Relaxed point defects in TiSnS2 (R-3m)

Each is one defect in a periodic cell, named by the atoms that it adds and removes. Nearby atoms may have rearranged, and its site needn't be the most stable one. Unless it was free, the lattice is the bulk crystal's, which may come from another functional.

One Sn vacancy (S24Sn11Ti12), relaxed in r2SCAN:
47
Lattice="5.0951 -8.825 0 1.6984 6.8639 8.4915 -11.8886 16.6695 16.9831" pbc="T T T"
Sn 3.397 -3.922 4.246
Sn 1.693 -0.971 4.246
Sn 0.006 1.951 4.246
S 1.692 -0.978 7.067
S 5.077 -0.983 7.054
S -0.001 1.954 7.067
S 3.392 1.958 7.061
S -1.703 4.9 7.059
S 1.687 4.889 7.054
Ti -1.666 0.964 8.527
Ti 1.692 0.977 8.521
Ti -0.01 3.909 8.503
Ti -5.093 6.9 8.527
Ti -1.715 6.862 8.503
S 3.415 0.003 9.929
S -1.71 2.948 9.932
S 1.71 2.956 9.929
S -3.397 5.87 9.932
S 0.005 5.886 9.922
S -5.087 8.829 9.957
Sn 1.76 3.001 12.746
Sn -3.348 5.799 12.737
Sn 0.026 5.898 12.728
Sn -1.616 8.849 12.746
Sn -6.842 11.851 12.737
S -5.103 8.821 15.517
S -6.793 11.78 15.543
S -8.48 14.702 15.543
S 0.004 5.886 15.556
S -1.68 8.817 15.55
S -3.395 11.786 15.55
Ti -3.429 7.861 16.948
Ti -5.097 10.75 16.948
Ti -6.787 7.848 16.953
Ti -8.475 10.788 16.972
Ti -1.719 10.774 16.969
Ti -10.18 13.741 16.972
Ti -6.773 13.74 16.997
S -6.787 9.803 18.407
S -3.401 9.803 18.41
S -8.487 12.75 18.415
S -5.097 12.728 18.416
S -10.189 15.696 18.407
S -6.812 15.697 18.416
Sn -5.157 12.688 21.22
Sn -6.876 15.665 21.22
Sn -8.517 18.616 21.238
